Relaxed surfaces of CaF2 (Pnma)

Miller indices refer to the conventional cell with roughly a = 5.9 Å, b = 3.6 Å, c = 7.0 Å. A slab's termination, or an adsorbate's site, needn't be the most stable one. Unless it was free, the lattice is the bulk crystal's, which may come from another functional.

A (112) slab (20 Ca and 40 F atoms), relaxed in r2SCAN+rVV10:
60
Lattice="6.879 0 0 -3.2368 9.2243 0 0 0 25.4098" pbc="T T F"
F 1.952 0.874 6.642
F 2.365 4.222 7.412
Ca 3.799 0.196 7.624
Ca 0.97 2.558 7.682
F 5.539 1.83 7.846
F -0.057 7.33 7.962
F 4.083 5.974 8.207
F 2.479 8.333 8.173
F -0.204 4.31 8.587
F 2.997 1.961 8.747
Ca 4.36 3.779 8.654
Ca 1.858 6.129 8.667
Ca -1.546 7.054 9.646
F 0.649 2.093 9.846
Ca 6.034 0.416 9.979
F 0.596 9.008 10.104
F 2.36 4.229 10.256
F 4.972 5.012 10.456
F 0.421 6.264 10.475
F 2.989 7.039 10.58
F 4.942 2.338 10.709
F -2.021 8.976 10.787
Ca 2.628 1.613 10.951
Ca 0.09 4.033 11.001
Ca 3.509 5.202 12.109
F 5.717 0.143 12.154
Ca 0.991 7.621 12.21
F 0.61 2.142 12.558
F 3.145 3.041 12.603
F -1.259 6.92 12.562
F 3.08 0.308 12.848
F -1.323 4.186 12.807
F 1.211 5.085 12.852
Ca -2.407 8.83 13.199
Ca 5.191 2.025 13.301
F 2.984 7.085 13.256
Ca 1.731 3.194 14.409
Ca -0.806 5.614 14.459
F 0.605 7.476 14.622
F 3.758 4.89 14.701
F 5.711 0.189 14.829
F 1.4 0.963 14.935
F 3.729 2.216 14.953
F -0.539 2.998 15.154
F -2.011 7.444 15.306
Ca 2.666 6.811 15.431
F 1.172 5.134 15.564
Ca 3.367 0.174 15.764
Ca -0.037 1.098 16.743
F -1.176 5.267 16.663
F 2.025 2.917 16.823
Ca 4.34 3.448 16.756
F 4.617 1.254 17.203
F 2.984 8.119 17.237
F -1.359 9.121 17.448
F 3.161 5.397 17.564
Ca 0.851 4.669 17.728
Ca -1.978 7.031 17.786
F -0.543 3.005 17.998
F -0.131 6.353 18.767

A (301) slab (24 Ca and 48 F atoms), relaxed in r2SCAN+rVV10:
72
Lattice="3.5394 0 0 0 21.6562 0 0 0 26.9135" pbc="T T F"
F 0.885 1.756 6.73
F 2.655 20.32 7.267
Ca 2.655 0.858 7.496
F 2.655 17.69 7.907
F 0.885 7.936 8.242
Ca 0.885 19.217 8.296
F 2.655 4.573 8.433
Ca 2.655 6.801 8.793
F 0.885 21.627 9.043
F 2.655 14.025 9.318
F 2.655 2.093 9.392
Ca 2.655 16.219 9.634
Ca 0.885 3.674 9.669
F 0.885 17.515 9.812
F 2.655 11.355 9.896
F 0.885 5.929 9.952
F 2.655 19.596 10.117
Ca 0.885 12.846 10.333
Ca 2.655 0.209 10.744
F 2.655 7.606 11.087
F 0.885 15.122 11.146
F 2.655 4.462 11.267
F 0.885 2.155 11.532
Ca 2.655 9.816 11.527
F 2.655 17.17 11.698
F 0.885 20.906 11.75
F 0.885 11.046 11.797
Ca 0.885 18.633 11.83
Ca 0.885 6.35 12.118
F 2.655 13.063 12.177
Ca 2.655 15.258 12.889
F 2.655 0.698 13.025
Ca 2.655 2.952 12.996
F 0.885 8.533 13.067
F 2.655 19.471 13.215
F 0.885 4.407 13.262
F 2.655 10.566 13.651
F 0.885 17.159 13.698
F 2.655 6.44 13.846
Ca 0.885 12.021 13.918
F 0.885 14.275 13.889
Ca 0.885 21.372 14.024
F 0.885 1.91 14.736
Ca 2.655 8.623 14.796
F 2.655 3.927 15.117
Ca 2.655 17.997 15.084
F 2.655 15.723 15.164
F 0.885 19.459 15.216
Ca 0.885 5.157 15.386
F 2.655 12.818 15.382
F 0.885 10.511 15.646
F 0.885 7.367 15.826
F 2.655 21.507 15.768
Ca 0.885 14.764 16.169
Ca 2.655 2.127 16.58
F 0.885 17.034 16.796
F 0.885 3.618 17.017
F 2.655 9.044 16.961
F 2.655 19.114 17.101
Ca 2.655 11.298 17.244
Ca 0.885 20.41 17.279
F 0.885 12.88 17.521
F 0.885 0.948 17.595
F 2.655 15.002 17.871
Ca 0.885 8.172 18.12
F 0.885 10.4 18.481
Ca 2.655 17.412 18.617
F 2.655 7.037 18.672
F 0.885 18.939 19.006
Ca 0.885 14.115 19.417
F 0.885 16.309 19.646
F 2.655 13.217 20.183

A (310) slab (24 Ca and 48 F atoms), relaxed in r2SCAN+rVV10:
72
Lattice="6.9458 0 0 0 12.1466 0 0 0 25.3463" pbc="T T F"
F 3.006 0.361 7.288
F 6.888 1.679 7.588
Ca 0.993 11.926 7.775
F 4.803 3.519 7.951
F 1.306 9.772 8.307
Ca 4.615 1.399 8.377
Ca 2.496 7.667 8.643
F 3.903 9.409 8.669
F 5.952 11.423 8.742
F 2.092 5.316 8.916
F 0.363 7.342 8.92
Ca 0.691 3.23 9.07
Ca 6.004 9.048 9.413
F 2.833 2.573 9.48
F 4.415 6.982 9.602
F 6.313 4.795 9.737
Ca 4.102 4.584 9.781
F 1.354 0.319 9.887
F 5.968 2.082 10.236
F 3.987 0.204 10.269
Ca 2.647 10.52 10.286
F 2.248 8.27 10.827
F 0.445 10.177 10.812
Ca 0.687 6.088 10.921
Ca 6.135 12.042 11.049
F 1.204 3.669 11.375
F 2.943 5.739 11.438
F 6.342 7.892 11.368
F 4.574 9.88 11.363
Ca 2.669 1.529 11.603
F 4.015 3.345 11.843
Ca 4.198 7.541 11.971
F 5.798 5.413 12.24
F 0.533 1.195 12.291
Ca 6.194 3.105 12.5
F 2.338 11.312 12.49
Ca 0.752 9.042 12.846
F 4.608 0.835 12.856
F 1.148 6.734 13.107
F 6.412 10.951 13.055
Ca 2.747 4.606 13.375
F 2.931 8.802 13.503
Ca 4.277 10.618 13.743
F 4.003 6.408 13.908
F 2.371 2.267 13.984
F 0.604 4.255 13.978
F 5.742 8.478 13.971
Ca 0.811 0.105 14.297
Ca 6.258 6.058 14.426
F 6.501 1.97 14.534
F 4.697 3.876 14.519
Ca 4.299 1.626 15.06
F 0.978 10.064 15.11
F 2.959 11.942 15.077
F 5.592 11.827 15.459
F 0.633 7.352 15.61
Ca 2.844 7.563 15.566
F 2.531 5.164 15.744
Ca 0.942 3.099 15.933
F 4.112 9.574 15.866
Ca 6.255 8.916 16.276
F 6.583 4.805 16.427
F 4.854 6.831 16.43
F 0.994 0.724 16.604
F 3.043 2.738 16.678
Ca 4.449 4.48 16.704
F 5.64 2.374 17.039
Ca 2.331 10.747 16.969
F 2.143 8.627 17.395
Ca 5.953 0.221 17.571
F 0.058 10.468 17.759
F 3.94 11.786 18.058

A (311) slab (28 Ca and 56 F atoms), relaxed in r2SCAN+rVV10 with the first 34 atoms held:
84
Lattice="7.7956 0 0 2.9746 11.1489 0 0 0 26.6464" pbc="T T F"
F 8.43 6.495 11.233
F 8.301 10.995 11.401
F 7.845 1.311 11.477
Ca 1.995 2.49 11.46
Ca 5.893 2.481 11.473
Ca 4.878 8.668 11.836
Ca 8.775 8.659 11.849
F 2.925 9.838 11.833
F 2.469 0.154 11.909
F 2.34 4.654 12.076
F 6.01 6.617 12.462
F 3.153 7.208 12.515
F 6.823 9.171 12.902
F 3.719 2.522 13.069
F 6.238 3.987 13.145
Ca 4.286 5.157 13.142
Ca 8.183 5.166 13.129
Ca 0.296 0.195 13.505
Ca 4.194 0.186 13.518
F 6.139 1.365 13.501
F 0.862 2.83 13.577
F 8.529 7.33 13.744
F 4.403 9.293 14.131
F 9.342 9.884 14.184
F 2.241 0.698 14.57
F 2.113 5.198 14.738
F 4.631 6.663 14.814
Ca 2.679 7.834 14.81
Ca 6.576 7.842 14.797
Ca 2.587 2.862 15.186
Ca 6.485 2.871 15.173
F 4.532 4.041 15.17
F 7.051 5.506 15.246
F 6.922 10.006 15.413
F 2.367 8.4 6.973
F 3.72 1.492 7.841
F 6.266 7.59 7.788
Ca 4.138 7.917 8.112
F 3.673 5.692 8.226
Ca 8.349 8.197 8.169
F 6.258 4.516 8.32
Ca 4.351 3.411 8.633
Ca 8.094 3.392 8.698
F 8.504 5.939 8.727
F 8.478 10.373 8.671
F 1.271 1.393 9.259
F 6.371 1.996 9.255
F 4.553 9.836 9.356
Ca 3.531 0.012 9.527
F 2.295 3.812 9.516
F 9.977 8.246 9.754
Ca 10.374 11.022 9.801
Ca 6.532 6.072 10.048
Ca 2.571 5.955 10.212
F 4.572 7.169 10.192
F 7.032 8.557 10.23
F 3.952 2.007 10.447
F 7.654 3.966 10.829
F 4.825 4.528 10.778
F 4.723 1.386 15.817
F 7.552 0.824 15.869
F 8.425 3.346 16.199
F 8.32 7.944 16.417
Ca 4.985 10.546 16.434
F 2.984 9.332 16.455
Ca 8.82 10.429 16.599
Ca 4.978 5.479 16.845
F 5.375 8.255 16.893
F 2.286 1.54 17.13
Ca 8.847 5.34 17.119
F 3.003 6.665 17.291
F 6.006 3.356 17.391
F 3.31 3.959 17.387
Ca 4.283 1.96 17.949
F 6.848 10.562 17.92
Ca 8.026 1.941 18.013
F 6.873 6.128 17.975
F 6.12 0.836 18.327
F 3.883 10.809 18.42
Ca 7.003 8.304 18.477
Ca 3.419 8.584 18.535
F 8.657 3.861 18.805
F 9.086 8.911 18.858
F 5.189 8.101 19.673
